Relaxed point defects in Ti2S3Se3 (Pm)

Each is one defect in a periodic cell, named by the atoms that it adds and removes. Nearby atoms may have rearranged, and its site needn't be the most stable one. Unless it was free, the lattice is the bulk crystal's, which may come from another functional.

One Ti vacancy (S18Se18Ti11, charge -2), relaxed in r2SCAN+rVV10:
47
Lattice="3.8792 0 8.9556 10.2674 0 -0.0656 0 10.4174 0" pbc="T T T"
Se 9.451 3.453 1.445
Se 4.31 6.913 1.447
Se 9.452 6.923 1.449
Se 4.332 10.396 1.41
Se 9.44 10.396 1.428
Se 4.314 3.468 1.451
S 2.153 0.021 1.746
S 7.253 0.015 1.66
S 2.134 3.48 1.743
S 7.271 3.502 1.712
S 2.131 6.981 1.745
S 7.271 6.955 1.712
Ti 8.362 1.718 3.127
Ti 3.233 5.214 3.141
Ti 8.384 5.213 3.121
Ti 8.354 8.702 3.135
Ti 3.265 1.727 3.156
Ti 3.254 8.702 3.155
S 10.901 1.712 3.982
S 5.784 1.77 3.999
S 5.777 5.209 4.039
S 10.916 5.214 4.017
S 5.779 8.646 3.998
S 10.926 8.704 3.986
S 8.366 3.473 4.845
S 8.357 6.951 4.848
S 8.261 10.416 4.835
S 3.365 0.01 4.858
S 3.264 3.471 4.867
S 3.25 6.951 4.871
Ti 10.891 3.326 5.579
Ti 10.916 7.101 5.593
Ti 5.8 10.416 5.695
Ti 5.778 3.462 5.762
Ti 5.768 6.952 5.762
Se 7.005 1.681 7.297
Se 12.068 1.865 7.321
Se 6.975 5.16 7.337
Se 12.08 5.182 7.339
Se 4.658 1.808 7.434
Se 4.631 5.276 7.428
Se 9.812 8.541 7.427
Se 12.102 8.484 7.419
Se 6.963 8.626 7.355
Se 4.617 8.76 7.365
Se 9.791 1.976 7.538
Se 9.789 5.247 7.467

One Ti vacancy (S18Se18Ti11, charge -4), relaxed in r2SCAN+rVV10:
47
Lattice="3.8792 0 8.9556 10.2674 0 -0.0656 0 10.4174 0" pbc="T T T"
Se 4.321 3.487 1.45
Se 9.439 3.455 1.42
Se 4.309 6.922 1.429
Se 9.442 6.915 1.447
Se 4.327 10.401 1.399
Se 9.441 10.402 1.433
S 7.254 0.012 1.65
S 7.263 3.508 1.72
S 7.262 6.943 1.721
S 2.15 0.015 1.754
S 2.137 3.478 1.758
S 2.129 6.967 1.767
Ti 8.369 1.724 3.124
Ti 8.391 5.211 3.139
Ti 8.361 8.7 3.128
Ti 3.265 1.724 3.153
Ti 3.237 5.21 3.161
Ti 3.248 8.693 3.156
S 5.784 1.769 4.009
S 10.897 1.75 3.969
S 5.787 8.649 4.003
S 10.941 8.666 3.972
S 5.783 5.211 4.063
S 10.917 5.203 4.052
S 3.385 0.011 4.834
S 8.238 0.002 4.806
S 8.362 6.962 4.843
S 3.272 3.47 4.865
S 8.368 3.463 4.855
S 3.26 6.96 4.884
Ti 10.867 3.327 5.698
Ti 10.95 7.08 5.698
Ti 5.801 10.414 5.734
Ti 5.763 3.444 5.796
Ti 5.792 6.974 5.794
Se 12.048 1.481 7.144
Se 9.837 8.965 7.172
Se 7.031 1.663 7.299
Se 12.085 4.998 7.287
Se 4.568 8.785 7.332
Se 4.551 1.843 7.438
Se 6.985 5.127 7.355
Se 4.616 5.315 7.423
Se 9.785 5.444 7.361
Se 7.042 8.591 7.391
Se 12.097 8.411 7.549
Se 9.799 2.008 7.615

One Ti vacancy (S18Se18Ti11, charge -1, atomic moments summing to 0.7 μB), loosely relaxed in r2SCAN+rVV10:
47
Lattice="3.8792 0 8.9556 10.2674 0 -0.0656 0 10.4174 0" pbc="T T T"
Se 9.441 3.447 1.426
Se 4.309 3.456 1.44
Se 4.32 6.929 1.445
Se 9.447 6.93 1.429
Se 4.326 10.398 1.428
Se 9.445 10.401 1.434
S 7.259 0.015 1.682
S 2.132 3.467 1.743
S 7.265 3.489 1.726
S 2.139 6.973 1.729
S 7.268 6.959 1.715
S 2.146 0.014 1.75
Ti 8.371 1.714 3.137
Ti 3.239 5.21 3.124
Ti 8.38 5.209 3.113
Ti 8.368 8.7 3.132
Ti 3.252 1.714 3.164
Ti 3.248 8.694 3.15
S 10.914 1.736 3.981
S 5.774 1.764 4.016
S 5.78 5.207 4.034
S 10.913 5.216 3.988
S 5.79 8.653 4.011
S 10.928 8.702 3.972
S 8.373 3.476 4.849
S 8.369 6.945 4.845
S 3.355 0.001 4.873
S 3.257 3.48 4.867
S 3.255 6.944 4.863
S 8.28 10.416 4.862
Ti 10.9 3.371 5.572
Ti 10.912 7.085 5.557
Ti 5.801 10.414 5.715
Ti 5.771 3.464 5.766
Ti 5.774 6.944 5.761
Se 6.983 1.691 7.31
Se 12.034 1.806 7.286
Se 6.982 5.166 7.324
Se 12.082 5.21 7.306
Se 4.646 1.804 7.443
Se 4.641 5.272 7.448
Se 9.812 8.531 7.436
Se 6.967 8.632 7.358
Se 12.073 8.55 7.37
Se 4.632 8.741 7.385
Se 9.797 5.248 7.514
Se 9.8 1.98 7.568

One Ti vacancy (S18Se18Ti11, charge -3, atomic moments summing to 0.7 μB), relaxed in r2SCAN+rVV10:
47
Lattice="3.8792 0 8.9556 10.2674 0 -0.0656 0 10.4174 0" pbc="T T T"
Se 4.314 3.479 1.447
Se 9.444 3.457 1.424
Se 4.306 6.922 1.439
Se 9.446 6.92 1.443
Se 4.325 10.399 1.409
Se 9.448 10.401 1.434
S 7.261 0.012 1.659
S 7.267 3.502 1.716
S 7.267 6.95 1.716
S 2.147 0.016 1.752
S 2.133 3.476 1.757
S 2.126 6.968 1.758
Ti 8.377 1.722 3.124
Ti 8.388 5.21 3.13
Ti 8.364 8.701 3.131
Ti 3.264 1.725 3.155
Ti 3.232 5.21 3.154
Ti 3.241 8.696 3.157
S 10.897 1.741 3.984
S 5.787 1.766 4
S 5.781 5.209 4.045
S 10.916 5.206 4.043
S 5.782 8.65 3.999
S 10.94 8.674 3.986
S 3.374 0.013 4.846
S 8.36 6.959 4.844
S 8.255 10.416 4.821
S 3.271 3.468 4.868
S 8.366 3.464 4.852
S 3.256 6.958 4.88
Ti 5.801 -0.001 5.709
Ti 10.875 3.332 5.665
Ti 10.939 7.08 5.67
Ti 5.773 3.454 5.771
Ti 5.778 6.959 5.767
Se 12.062 1.617 7.227
Se 7.014 1.658 7.299
Se 6.979 5.129 7.344
Se 12.089 5.081 7.296
Se 4.598 8.787 7.345
Se 9.815 8.821 7.28
Se 4.621 1.842 7.444
Se 4.622 5.309 7.418
Se 9.778 5.366 7.383
Se 6.981 8.588 7.385
Se 12.104 8.505 7.489
Se 9.79 1.935 7.582

One Ti vacancy (S18Se18Ti11, charge +1, atomic moments summing to 0.7 μB), loosely relaxed in r2SCAN+rVV10:
47
Lattice="3.8792 0 8.9556 10.2674 0 -0.0656 0 10.4174 0" pbc="T T T"
Se 9.419 3.453 1.42
Se 4.332 6.922 1.442
Se 9.431 6.929 1.356
Se 9.418 10.402 1.386
Se 4.292 3.426 1.468
Se 4.281 10.39 1.457
S 7.245 0.008 1.715
S 2.149 6.878 1.679
S 7.278 6.953 1.736
S 2.1 10.414 1.737
S 2.116 3.433 1.758
S 7.249 3.477 1.761
Ti 8.379 1.711 3.137
Ti 3.239 5.176 3.135
Ti 8.374 5.209 3.127
Ti 3.188 8.642 3.092
Ti 8.4 8.727 3.143
Ti 3.172 1.691 3.178
S 10.908 8.56 3.817
S 10.895 1.715 4.003
S 10.898 5.214 3.98
S 5.775 8.634 4.038
S 5.714 1.704 4.065
S 5.775 5.181 4.056
S 8.295 0.002 4.867
S 3.221 3.453 4.893
S 8.363 3.469 4.864
S 3.236 6.923 4.856
S 8.399 6.959 4.858
S 3.334 10.314 4.9
Ti 10.899 3.391 5.605
Ti 10.941 7.013 5.639
Ti 5.764 3.431 5.791
Ti 5.786 6.916 5.785
Ti 5.807 10.355 5.766
Se 12.128 9.05 6.847
Se 6.978 1.686 7.338
Se 7.002 5.162 7.322
Se 12.113 5.283 7.299
Se 7.029 8.638 7.327
Se 12.036 1.931 7.372
Se 9.957 8.765 7.399
Se 4.649 1.744 7.474
Se 4.664 5.218 7.485
Se 4.693 8.654 7.487
Se 9.81 2.094 7.624
Se 9.822 5.287 7.562

One Se vacancy (S18Se17Ti12, charge -2), loosely relaxed in r2SCAN+rVV10:
47
Lattice="3.8792 0 8.9556 10.2674 0 -0.0656 0 10.4174 0" pbc="T T T"
Se 9.37 0.017 1.363
Se 4.331 3.447 1.398
Se 9.38 6.894 1.371
Se 4.289 6.94 1.468
Se 4.279 10.382 1.47
Se 9.438 3.458 1.567
S 2.1 0.007 1.738
S 7.201 0.027 1.701
S 2.153 3.491 1.698
S 7.239 3.491 1.712
S 2.108 6.978 1.733
S 7.208 6.955 1.697
Ti 3.229 1.754 3.135
Ti 8.309 1.756 3.14
Ti 3.234 5.199 3.132
Ti 8.318 5.195 3.142
Ti 8.318 8.687 3.069
Ti 3.183 8.685 3.193
S 10.836 8.685 3.918
S 10.907 1.74 3.97
S 10.91 5.208 3.967
S 5.766 1.741 4.055
S 5.77 5.205 4.055
S 5.722 8.682 4.075
S 3.28 3.479 4.816
S 8.338 6.973 4.823
S 8.338 10.406 4.823
S 3.166 0.053 4.927
S 8.346 3.482 4.888
S 3.173 6.902 4.922
Ti 10.997 3.468 5.723
Ti 10.801 6.964 5.652
Ti 10.816 10.394 5.66
Ti 5.763 0.037 5.808
Ti 5.855 3.474 5.847
Ti 5.76 6.911 5.807
Se 10.122 1.634 7.289
Se 7.083 1.683 7.335
Se 7.075 5.26 7.342
Se 10.108 5.321 7.281
Se 9.673 8.696 7.337
Se 12.017 8.661 7.298
Se 4.651 1.795 7.425
Se 4.644 5.163 7.417
Se 4.569 8.698 7.41
Se 6.92 8.673 7.391
Se 12.545 3.452 7.507

One S vacancy (S17Se18Ti12, charge +2), loosely relaxed in r2SCAN+rVV10:
47
Lattice="3.8792 0 8.9556 10.2674 0 -0.0656 0 10.4174 0" pbc="T T T"
Se 9.436 3.444 1.383
Se 4.332 3.483 1.418
Se 4.332 6.898 1.424
Se 9.434 6.933 1.389
Se 4.316 10.388 1.445
Se 9.453 10.396 1.4
S 7.273 0.017 1.709
S 2.137 3.531 1.699
S 7.264 3.479 1.711
S 2.135 6.926 1.691
S 7.261 6.967 1.708
S 2.159 0.027 1.922
Ti 8.399 1.738 3.079
Ti 3.253 1.878 3.058
Ti 3.246 5.214 3.146
Ti 8.379 5.211 3.099
Ti 3.248 8.551 3.051
Ti 8.388 8.684 3.08
S 10.98 1.709 4.028
S 5.766 5.205 4.025
S 10.923 5.213 3.99
S 10.987 8.718 4.034
S 5.67 1.683 4.06
S 5.679 8.727 4.058
S 8.37 3.461 4.828
S 8.375 6.961 4.829
S 8.353 0.004 4.859
S 3.238 3.457 4.88
S 3.247 6.968 4.876
Ti 10.894 3.475 5.737
Ti 10.89 6.924 5.735
Ti 5.998 0.011 5.791
Ti 5.784 3.483 5.766
Ti 5.779 6.939 5.765
Ti 10.691 10.402 5.767
Se 12.099 8.659 7.247
Se 12.101 1.619 7.254
Se 4.629 1.763 7.35
Se 6.985 5.144 7.327
Se 12.107 5.148 7.304
Se 6.994 1.706 7.418
Se 9.759 1.854 7.427
Se 4.635 5.281 7.418
Se 9.759 5.291 7.394
Se 6.981 8.575 7.385
Se 4.629 8.812 7.352
Se 9.745 8.736 7.462

One S vacancy (S17Se18Ti12, charge +1, atomic moments summing to 0.7 μB), relaxed in r2SCAN+rVV10:
47
Lattice="3.8792 0 8.9556 10.2674 0 -0.0656 0 10.4174 0" pbc="T T T"
Se 9.448 3.45 1.395
Se 4.33 3.472 1.439
Se 4.333 6.908 1.438
Se 9.449 6.935 1.399
Se 4.31 10.395 1.413
Se 9.462 10.4 1.401
S 7.275 0.017 1.696
S 2.138 3.502 1.721
S 7.269 3.481 1.706
S 2.138 6.943 1.715
S 7.269 6.964 1.702
S 2.153 0.018 1.893
Ti 8.396 1.736 3.083
Ti 3.269 1.818 3.092
Ti 3.247 5.215 3.149
Ti 8.381 5.212 3.102
Ti 3.271 8.609 3.077
Ti 8.387 8.687 3.081
S 10.958 1.707 4.028
S 5.773 5.207 4.031
S 10.92 5.212 3.996
S 5.716 8.717 4.049
S 10.963 8.717 4.033
S 5.704 1.694 4.053
S 8.371 3.464 4.83
S 8.377 6.962 4.831
S 8.346 0.004 4.851
S 3.24 3.457 4.882
S 3.246 6.97 4.878
Ti 10.892 3.469 5.735
Ti 10.887 6.931 5.734
Ti 10.71 10.401 5.747
Ti 5.942 0.008 5.768
Ti 5.782 3.475 5.765
Ti 5.778 6.947 5.766
Se 12.105 1.62 7.237
Se 6.984 5.145 7.328
Se 12.105 5.143 7.305
Se 12.09 8.652 7.252
Se 4.61 8.81 7.334
Se 6.99 1.702 7.396
Se 4.624 1.774 7.358
Se 9.76 1.848 7.434
Se 4.636 5.287 7.422
Se 9.756 5.29 7.39
Se 6.967 8.585 7.392
Se 9.733 8.738 7.448

One interstitial Ti atom (S18Se18Ti13, charge +2), relaxed in r2SCAN+rVV10:
49
Lattice="3.8792 0 8.9556 10.2674 0 -0.0656 0 10.4174 0" pbc="T T T"
Se 9.401 0.203 1.291
Se 9.393 6.752 1.289
Se 4.308 3.455 1.459
Se 9.407 3.473 1.48
Se 4.386 6.948 1.487
Ti 10.896 8.687 1.526
Se 4.385 10.378 1.491
S 2.166 0.084 1.636
S 2.156 6.874 1.641
S 7.221 3.487 1.709
S 2.127 3.479 1.754
S 7.216 7.009 1.764
S 7.224 10.381 1.771
Ti 8.317 5.183 3.147
Ti 8.366 8.685 3.136
Ti 3.245 1.766 3.163
Ti 8.32 1.776 3.151
Ti 3.243 5.179 3.158
Ti 3.351 8.679 3.183
S 10.869 8.684 3.934
S 10.883 1.743 3.999
S 10.876 5.211 3.993
S 5.764 1.727 4.069
S 5.76 5.208 4.063
S 5.703 8.681 4.133
S 8.374 0.003 4.849
S 3.191 0.007 4.884
S 3.232 3.474 4.894
S 8.329 3.484 4.885
S 3.2 6.936 4.882
S 8.369 6.96 4.852
Ti 10.865 3.469 5.731
Ti 10.869 6.901 5.75
Ti 5.7 0.027 5.823
Ti 10.876 0.031 5.759
Ti 5.755 3.468 5.804
Ti 5.705 6.901 5.806
Se 12.097 8.635 7.221
Se 12.075 1.706 7.31
Se 12.079 5.159 7.289
Se 6.946 8.645 7.281
Se 6.942 1.69 7.381
Se 4.59 1.809 7.448
Se 9.727 1.803 7.394
Se 6.947 5.178 7.369
Se 9.734 5.267 7.414
Se 9.758 8.748 7.439
Se 4.593 5.229 7.457
Se 4.6 8.725 7.633

One interstitial Ti atom (S18Se18Ti13, charge +4), relaxed in r2SCAN+rVV10:
49
Lattice="3.8792 0 8.9556 10.2674 0 -0.0656 0 10.4174 0" pbc="T T T"
Se 4.383 0.037 1.301
Se 9.445 3.444 1.376
Se 4.372 3.539 1.363
Se 4.337 6.941 1.357
Se 9.454 6.913 1.512
Se 9.441 10.335 1.475
S 2.18 3.563 1.626
S 2.208 0.049 1.716
S 7.267 3.492 1.659
S 7.253 10.41 1.668
S 7.254 6.879 1.753
S 2.167 6.999 1.783
Ti 8.334 1.764 3.031
Ti 3.344 1.856 2.979
Ti 3.43 8.729 2.973
Ti 3.278 5.202 3.084
Ti 8.363 5.159 3.125
Ti 8.248 8.617 3.094
S 10.913 1.806 3.837
S 5.831 1.791 3.974
S 5.795 5.185 4.005
S 10.924 5.244 3.99
S 5.835 8.646 4.012
S 11.22 8.752 4.254
S 3.569 0.157 4.701
S 8.129 0.011 4.836
S 3.241 3.494 4.82
S 8.375 3.45 4.84
S 8.359 6.921 4.877
S 3.415 6.974 4.915
Ti 10.318 0.245 5.409
Ti 10.903 3.439 5.648
Ti 5.789 0.041 5.774
Ti 5.774 3.479 5.757
Ti 10.712 6.759 5.812
Ti 5.815 6.882 5.751
Ti 2.721 8.912 5.957
Se 12.067 1.293 7.092
Se 9.654 8.884 7.25
Se 12.067 4.937 7.313
Se 6.934 1.676 7.367
Se 4.603 1.858 7.385
Se 9.806 1.851 7.391
Se 6.945 5.113 7.355
Se 4.605 5.307 7.421
Se 6.871 8.576 7.399
Se 9.71 5.189 7.461
Se 4.533 8.821 7.702
Se 11.77 8.115 7.87

One interstitial Ti atom (S18Se18Ti13, charge -2, atomic moments summing to 1.7 μB), loosely relaxed in r2SCAN+rVV10:
49
Lattice="3.8792 0 8.9556 10.2674 0 -0.0656 0 10.4174 0" pbc="T T T"
Se 9.492 6.94 1.306
Se 4.298 3.468 1.444
Se 9.418 3.459 1.406
Se 4.294 10.4 1.439
Se 9.415 10.407 1.406
Se 4.298 6.939 1.528
S 2.109 0.024 1.721
S 7.231 0.034 1.666
S 2.115 3.473 1.727
S 7.234 3.466 1.674
S 2.055 6.947 1.746
S 6.77 6.95 1.924
Ti 8.3 5.28 3.02
Ti 8.286 8.623 3.017
Ti 3.225 1.738 3.142
Ti 8.356 1.742 3.126
Ti 3.198 5.242 3.124
Ti 3.193 8.658 3.112
S 10.906 1.73 3.996
S 10.907 5.201 3.975
S 10.904 8.675 3.968
S 5.789 1.734 4.06
S 5.752 5.186 4.074
S 5.75 8.707 4.072
S 8.378 3.513 4.808
S 8.351 6.949 4.799
S 8.378 10.383 4.803
S 3.237 0.003 4.857
S 3.244 3.469 4.857
S 3.251 6.952 4.871
Ti 10.921 3.494 5.698
Ti 10.964 6.943 5.721
Ti 10.918 10.382 5.69
Ti 5.803 3.485 5.804
Ti 5.833 6.946 5.806
Ti 5.804 10.403 5.801
Se 12.356 5.187 7.192
Se 12.334 8.774 7.24
Se 9.753 1.678 7.331
Se 12.108 1.779 7.301
Se 7.093 5.25 7.319
Se 7.076 8.715 7.339
Se 4.628 1.696 7.415
Se 6.996 1.778 7.375
Se 9.78 5.211 7.423
Se 9.759 8.586 7.397
Se 4.666 8.655 7.435
Se 4.684 5.166 7.458
Ti 11.375 6.945 8.669

One interstitial Ti atom (S18Se18Ti13, charge -4), loosely relaxed in r2SCAN+rVV10:
49
Lattice="3.8792 0 8.9556 10.2674 0 -0.0656 0 10.4174 0" pbc="T T T"
Ti 2.607 8.675 0.477
Se 4.26 3.469 1.444
Se 9.423 3.474 1.392
Se 4.383 7.036 1.488
Se 9.485 6.957 1.473
Se 4.396 10.323 1.479
Se 9.479 10.415 1.468
S 7.205 0.015 1.652
S 2.076 3.476 1.701
S 7.231 3.478 1.678
S 7.198 6.932 1.658
S 1.734 6.948 1.82
S 1.736 10.396 1.82
Ti 3.149 1.601 3.043
Ti 8.318 8.685 3.044
Ti 8.341 1.703 3.068
Ti 3.143 5.342 3.068
Ti 8.342 5.253 3.068
Ti 3.135 8.684 3.139
S 5.793 1.694 4.024
S 10.873 1.744 4.034
S 5.787 5.222 4.035
S 10.879 5.223 4.039
S 5.8 8.673 4.06
S 10.884 8.684 4.063
S 8.382 0.016 4.81
S 3.24 3.471 4.767
S 8.358 3.481 4.813
S 8.38 6.94 4.813
S 3.233 0.02 4.883
S 3.234 6.938 4.895
Ti 5.775 3.466 5.722
Ti 10.918 3.476 5.731
Ti 5.833 6.954 5.779
Ti 10.96 6.979 5.796
Ti 5.823 10.406 5.775
Ti 10.949 10.395 5.777
Se 7.326 8.693 7.074
Se 7.001 1.756 7.326
Se 12.139 1.772 7.298
Se 7.013 5.207 7.331
Se 12.151 5.212 7.295
Se 12.24 8.717 7.3
Se 4.637 1.715 7.421
Se 9.773 1.728 7.422
Se 4.649 5.177 7.424
Se 9.782 5.215 7.427
Se 9.834 8.686 7.395
Se 4.672 8.639 7.512

One interstitial Ti atom (S18Se18Ti13, charge +3, atomic moments summing to 0.8 μB), loosely relaxed in r2SCAN+rVV10:
49
Lattice="3.8792 0 8.9556 10.2674 0 -0.0656 0 10.4174 0" pbc="T T T"
Se 9.329 0.187 1.242
Se 9.332 6.751 1.244
Se 4.315 3.455 1.466
Se 9.411 3.467 1.479
Se 4.376 6.942 1.453
Ti 10.925 8.683 1.479
Se 4.372 10.381 1.452
S 2.175 0.107 1.641
S 2.173 6.85 1.643
S 7.226 3.489 1.712
S 2.136 3.478 1.762
S 7.215 7.015 1.794
S 7.213 10.385 1.807
Ti 3.26 1.78 3.176
Ti 8.32 1.792 3.164
Ti 3.256 5.165 3.172
Ti 8.316 5.166 3.159
Ti 3.36 8.681 3.182
Ti 8.307 8.688 3.233
S 10.85 8.683 3.899
S 10.876 1.74 3.993
S 10.874 5.213 3.987
S 5.763 1.735 4.069
S 5.767 5.201 4.061
S 5.741 8.682 4.115
S 8.363 0.024 4.877
S 3.234 3.473 4.906
S 8.327 3.484 4.898
S 3.218 6.948 4.873
S 8.363 6.941 4.878
S 3.209 10.413 4.875
Ti 10.861 3.468 5.727
Ti 10.867 6.897 5.744
Ti 5.726 0.04 5.826
Ti 10.873 0.031 5.753
Ti 5.754 3.47 5.812
Ti 5.738 6.892 5.808
Se 12.101 8.634 7.2
Se 12.076 1.705 7.299
Se 12.079 5.156 7.282
Se 6.953 8.641 7.29
Se 6.941 1.692 7.394
Se 4.589 1.811 7.446
Se 9.73 1.802 7.396
Se 4.593 5.245 7.449
Se 6.945 5.166 7.384
Se 9.737 5.27 7.412
Se 9.766 8.751 7.439
Se 4.605 8.731 7.626

One interstitial Ti atom (S18Se18Ti13, charge +1, atomic moments summing to 0.8 μB), relaxed in r2SCAN+rVV10:
49
Lattice="3.8792 0 8.9556 10.2674 0 -0.0656 0 10.4174 0" pbc="T T T"
Se 9.373 6.737 1.23
Se 9.418 0.194 1.31
Se 4.312 3.459 1.461
Se 9.409 3.468 1.48
Se 4.394 6.952 1.497
Ti 10.905 8.675 1.502
Se 4.418 10.389 1.491
S 2.158 6.862 1.638
S 2.174 0.062 1.667
S 2.132 3.474 1.748
S 7.223 3.496 1.702
S 7.219 7.006 1.789
S 7.208 10.38 1.765
Ti 8.314 1.777 3.147
Ti 8.388 8.704 3.133
Ti 3.249 1.744 3.155
Ti 3.245 5.175 3.163
Ti 8.324 5.192 3.154
Ti 3.341 8.707 3.172
S 10.861 8.686 3.945
S 10.883 1.737 3.998
S 10.872 5.211 3.991
S 5.769 1.736 4.072
S 5.756 5.21 4.071
S 5.701 8.689 4.137
S 3.217 0.01 4.904
S 8.358 0.002 4.856
S 3.226 3.47 4.893
S 8.327 3.476 4.886
S 3.194 6.945 4.878
S 8.373 6.959 4.854
Ti 10.863 3.465 5.724
Ti 10.861 6.905 5.745
Ti 5.706 0.029 5.825
Ti 10.87 0.024 5.751
Ti 5.752 3.468 5.809
Ti 5.693 6.912 5.804
Se 12.095 8.643 7.218
Se 12.072 1.709 7.309
Se 12.076 5.163 7.275
Se 6.946 8.658 7.282
Se 6.941 1.708 7.394
Se 9.724 1.793 7.389
Se 6.943 5.199 7.365
Se 9.729 5.253 7.41
Se 9.753 8.737 7.441
Se 4.587 1.799 7.452
Se 4.587 5.217 7.452
Se 4.597 8.717 7.643

One interstitial Ti atom (S18Se18Ti13, charge -1, atomic moments summing to 2.5 μB), loosely relaxed in r2SCAN+rVV10:
49
Lattice="3.8792 0 8.9556 10.2674 0 -0.0656 0 10.4174 0" pbc="T T T"
Se 9.489 6.933 1.303
Se 4.307 3.465 1.441
Se 9.421 3.455 1.408
Se 4.305 10.399 1.438
Se 9.423 10.405 1.413
Se 4.301 6.938 1.514
S 2.122 0.025 1.714
S 7.238 0.026 1.664
S 2.123 3.479 1.72
S 7.237 3.468 1.673
S 2.067 6.951 1.74
S 6.783 6.949 1.967
Ti 8.31 5.267 3.029
Ti 8.301 8.63 3.027
Ti 3.237 1.738 3.132
Ti 8.353 1.739 3.123
Ti 3.211 5.236 3.119
Ti 3.207 8.662 3.108
S 5.787 1.732 4.049
S 10.907 1.733 3.971
S 10.905 5.203 3.975
S 10.914 8.677 3.969
S 5.746 5.178 4.073
S 5.749 8.71 4.071
S 8.373 3.506 4.813
S 8.357 6.948 4.814
S 8.378 10.388 4.81
S 3.241 0.007 4.857
S 3.243 3.468 4.858
S 3.249 6.952 4.873
Ti 10.921 0 5.671
Ti 10.913 3.468 5.681
Ti 10.958 6.945 5.707
Ti 5.791 3.472 5.794
Ti 5.819 6.945 5.787
Ti 5.797 10.414 5.793
Se 12.32 5.179 7.196
Se 12.302 8.781 7.247
Se 9.753 1.697 7.326
Se 12.104 1.769 7.289
Se 7.074 5.24 7.308
Se 7.06 8.7 7.331
Se 4.626 1.706 7.414
Se 6.988 1.764 7.369
Se 9.773 8.634 7.42
Se 4.673 8.655 7.448
Se 4.692 5.176 7.475
Se 9.789 5.186 7.451
Ti 11.348 6.946 8.705

One interstitial Ti atom (S18Se18Ti13, charge -3, atomic moments summing to 0.8 μB), loosely relaxed in r2SCAN+rVV10:
49
Lattice="3.8792 0 8.9556 10.2674 0 -0.0656 0 10.4174 0" pbc="T T T"
Se 9.484 6.942 1.296
Se 4.299 3.469 1.445
Se 9.413 3.461 1.409
Se 4.295 10.402 1.44
Se 9.409 10.41 1.411
Se 4.305 6.941 1.533
S 2.108 0.02 1.725
S 7.225 0.038 1.661
S 2.114 3.468 1.729
S 7.228 3.458 1.668
S 2.053 6.943 1.749
S 6.76 6.953 1.904
Ti 8.282 5.289 3.007
Ti 8.271 8.613 3.009
Ti 3.223 1.736 3.148
Ti 8.351 1.739 3.133
Ti 3.198 5.244 3.124
Ti 3.194 8.652 3.111
S 10.906 1.728 4.014
S 10.905 5.211 3.968
S 10.907 8.666 3.963
S 5.79 1.732 4.061
S 5.753 5.186 4.069
S 5.753 8.703 4.068
S 8.375 3.526 4.806
S 8.35 6.949 4.797
S 8.371 10.378 4.801
S 3.249 3.472 4.856
S 3.258 6.952 4.875
S 3.243 10.414 4.858
Ti 10.919 3.531 5.702
Ti 10.979 6.945 5.747
Ti 10.919 10.345 5.699
Ti 5.81 3.491 5.801
Ti 5.838 6.946 5.805
Ti 5.81 10.396 5.803
Se 12.361 5.174 7.197
Se 12.343 8.785 7.248
Se 9.754 1.684 7.322
Se 12.106 1.779 7.293
Se 7.096 5.256 7.327
Se 4.628 1.69 7.414
Se 6.998 1.782 7.378
Se 9.779 5.214 7.429
Se 4.669 8.646 7.437
Se 9.755 8.593 7.387
Se 7.083 8.718 7.351
Se 4.685 5.161 7.457
Ti 11.382 6.95 8.646

One interstitial Se atom (S18Se19Ti12, charge +2), loosely relaxed in r2SCAN+rVV10:
49
Lattice="3.8792 0 8.9556 10.2674 0 -0.0656 0 10.4174 0" pbc="T T T"
Se 9.238 0.371 0.973
Se 9.328 6.566 1.076
Se 4.34 -0.001 1.414
Se 4.329 3.455 1.429
Se 4.35 6.912 1.42
Se 9.45 3.473 1.477
S 2.17 0.045 1.698
S 2.149 3.49 1.722
S 7.255 3.487 1.697
S 2.178 6.92 1.697
S 7.237 6.906 1.723
S 7.2 0.078 1.76
Se 9.996 8.722 2.11
Ti 3.259 1.747 3.118
Ti 8.331 1.784 3.132
Ti 3.262 5.203 3.123
Ti 8.33 5.176 3.132
Ti 3.262 8.685 3.102
Ti 7.792 8.677 3.529
S 10.905 1.698 3.97
S 10.896 5.232 3.982
S 5.786 1.734 4.051
S 5.787 5.21 4.05
S 5.585 8.675 4.058
S 11.278 8.672 4.126
S 3.281 0.045 4.886
S 8.44 0.031 4.872
S 3.248 3.476 4.858
S 8.362 3.48 4.871
S 3.274 6.906 4.891
S 8.437 6.92 4.88
Ti 10.912 3.464 5.68
Ti 5.774 0.032 5.814
Ti 10.997 0.027 5.796
Ti 5.79 3.471 5.773
Ti 5.765 6.907 5.821
Ti 10.991 6.907 5.796
Se 12.154 1.786 7.241
Se 7.018 1.724 7.342
Se 12.143 5.14 7.27
Se 4.668 1.781 7.437
Se 9.807 1.768 7.421
Se 4.659 5.221 7.437
Se 7.008 5.173 7.351
Se 9.796 5.22 7.41
Se 4.644 8.716 7.425
Se 6.989 8.655 7.365
Se 9.804 8.704 7.37
Se 12.154 8.666 7.375

One interstitial Se atom (S18Se19Ti12, charge +4), loosely relaxed in r2SCAN+rVV10:
49
Lattice="3.8792 0 8.9556 10.2674 0 -0.0656 0 10.4174 0" pbc="T T T"
Se 9.212 6.49 0.796
Se 9.528 0.381 1.255
Se 9.405 3.301 1.312
Se 4.395 0.018 1.413
Se 4.321 3.467 1.415
Se 4.353 6.92 1.408
S 2.185 6.949 1.647
S 2.224 0.072 1.669
S 7.36 0.121 1.701
S 2.144 3.494 1.717
S 7.255 3.477 1.745
S 7.259 6.814 1.746
Se 9.947 8.543 2.257
Ti 3.282 8.693 3.049
Ti 3.284 1.77 3.121
Ti 3.248 5.219 3.095
Ti 8.348 1.771 3.214
Ti 8.373 5.141 3.151
Ti 7.739 8.692 3.558
S 10.884 1.715 3.965
S 10.891 5.248 3.952
S 5.555 8.676 4.048
S 11.298 8.719 4.041
S 5.793 1.735 4.063
S 5.803 5.217 4.058
S 8.411 0.024 4.924
S 3.254 0.052 4.861
S 3.233 3.51 4.87
S 8.368 3.5 4.907
S 3.256 6.924 4.873
S 8.45 6.933 4.883
Ti 10.9 3.391 5.621
Ti 5.752 0.034 5.836
Ti 10.907 0.036 5.783
Ti 5.777 3.47 5.783
Ti 5.75 6.916 5.819
Ti 10.978 6.908 5.795
Se 12.119 1.757 7.258
Se 6.973 8.649 7.343
Se 12.136 8.7 7.28
Se 6.982 1.715 7.381
Se 4.639 1.809 7.417
Se 9.777 1.833 7.394
Se 4.657 5.236 7.404
Se 6.996 5.188 7.394
Se 9.822 5.234 7.399
Se 12.157 5.21 7.433
Se 9.791 8.726 7.426
Se 4.635 8.743 7.471
